Relaxed crystal structures

K3MoN3 (C2/m), relaxed in r2SCAN:
{"group": "C2/m", "cell": {"a": 7.329, "b": 11.502, "c": 6.786, "beta": 100.91}, "sites": [["K", "4g", 0, 0.2674, 0], ["K", "4h", 0, 0.197, 0.5], ["K", "4i", 0.6275, 0, 0.3561], ["Mo", "4i", 0.1648, 0, 0.1482], ["N", "4i", 0.1006, 0, 0.8533], ["N", "8j", 0.2824, 0.1282, 0.2616]]}

Cs3MoN3 (C2/m), relaxed in r2SCAN:
{"group": "C2/m", "cell": {"a": 7.918, "b": 12.466, "c": 7.492, "beta": 104.17}, "sites": [["Cs", "4g", 0, 0.2705, 0], ["Cs", "4h", 0, 0.2022, 0.5], ["Cs", "4i", 0.6322, 0, 0.3459], ["Mo", "4i", 0.1529, 0, 0.1476], ["N", "4i", 0.0978, 0, 0.8769], ["N", "8j", 0.2628, 0.1185, 0.2584]]}

Cs3CrN3 (C2/m), relaxed in r2SCAN:
{"group": "C2/m", "cell": {"a": 7.865, "b": 12.286, "c": 7.177, "beta": 106.16}, "sites": [["Cs", "4g", 0, 0.2638, 0], ["Cs", "4h", 0, 0.1906, 0.5], ["Cs", "4i", 0.6214, 0, 0.3351], ["Cr", "4i", 0.1475, 0, 0.1416], ["N", "4i", 0.0868, 0, 0.8743], ["N", "8j", 0.2549, 0.1118, 0.2496]]}

Rb3CrN3 (C2/m), relaxed in r2SCAN:
{"group": "C2/m", "cell": {"a": 7.524, "b": 11.596, "c": 6.8, "beta": 104.53}, "sites": [["Rb", "4g", 0, 0.2684, 0], ["Rb", "4h", 0, 0.1884, 0.5], ["Rb", "4i", 0.6237, 0, 0.3429], ["Cr", "4i", 0.1535, 0, 0.1424], ["N", "4i", 0.0889, 0, 0.8627], ["N", "8j", 0.2649, 0.1184, 0.2519]]}

Rb3MoN3 (C2/m), relaxed in r2SCAN:
{"group": "C2/m", "cell": {"a": 7.624, "b": 11.901, "c": 7.093, "beta": 102.54}, "sites": [["Rb", "4g", 0, 0.2705, 0], ["Rb", "4h", 0, 0.1973, 0.5], ["Rb", "4i", 0.6299, 0, 0.351], ["Mo", "4i", 0.1595, 0, 0.1476], ["N", "4i", 0.0979, 0, 0.8633], ["N", "8j", 0.2737, 0.124, 0.2597]]}

Rb3MoN3 (Cmcm), relaxed in r2SCAN:
{"group": "Cmcm", "cell": {"a": 8.625, "b": 13.085, "c": 5.904}, "sites": [["Rb", "4c", 0, 0.7216, 0.25], ["Rb", "8g", 0.2665, 0.894, 0.25], ["Mo", "4c", 0, 0.0922, 0.25], ["N", "4a", 0, 0, 0], ["N", "8g", 0.1754, 0.1689, 0.25]]}

Rb3MoN3 (Cmcm), relaxed in r2SCAN:
{"group": "Cmcm", "cell": {"a": 9.934, "b": 11.94, "c": 6.132}, "sites": [["Rb", "4c", 0, 0.8978, 0.25], ["Rb", "8g", 0.2945, 0.1115, 0.25], ["Mo", "4c", 0, 0.2957, 0.25], ["N", "4c", 0, 0.1447, 0.25], ["N", "8g", 0.1642, 0.3662, 0.25]]}

Cs3ReN3 (C2/m), relaxed in r2SCAN:
{"group": "C2/m", "cell": {"a": 8.152, "b": 12.678, "c": 7.059, "beta": 103.52}, "sites": [["Cs", "4g", 0, 0.269, 0], ["Cs", "4h", 0, 0.173, 0.5], ["Cs", "4i", 0.6227, 0, 0.3296], ["Re", "4i", 0.1568, 0, 0.1314], ["N", "4i", 0.0777, 0, 0.8399], ["N", "8j", 0.2663, 0.1154, 0.2365]]}

Rb3ReN3 (C2/m), relaxed in r2SCAN:
{"group": "C2/m", "cell": {"a": 7.781, "b": 11.88, "c": 6.799, "beta": 103.04}, "sites": [["Rb", "4g", 0, 0.273, 0], ["Rb", "4h", 0, 0.1789, 0.5], ["Rb", "4i", 0.6252, 0, 0.3404], ["Re", "4i", 0.1616, 0, 0.1372], ["N", "4i", 0.0848, 0, 0.8354], ["N", "8j", 0.2741, 0.1233, 0.2479]]}

Rb3CrN3 (P-1), relaxed in r2SCAN:
{"group": "P-1", "cell": {"a": 6.4, "b": 7.209, "c": 7.942, "alpha": 62.8, "beta": 79.74, "gamma": 71.9}, "sites": [["Rb", "2i", 0.1226, 0.4843, 0.2797], ["Rb", "2i", 0.3012, 0.8882, 0.4527], ["Rb", "2i", 0.3498, 0.2746, 0.9504], ["Cr", "2i", 0.1008, 0.9647, 0.8574], ["N", "2i", 0.1141, 0.7449, 0.8289], ["N", "2i", 0.1786, 0.9052, 0.0898], ["N", "2i", 0.2252, 0.1393, 0.6767]]}

Rb3CrN3 (Cmcm), relaxed in r2SCAN:
{"group": "Cmcm", "cell": {"a": 8.443, "b": 12.763, "c": 5.525}, "sites": [["Rb", "4c", 0, 0.2702, 0.25], ["Rb", "8g", 0.2301, 0.5977, 0.25], ["Cr", "4c", 0, 0.9117, 0.25], ["N", "4a", 0, 0, 0], ["N", "8g", 0.1674, 0.839, 0.25]]}
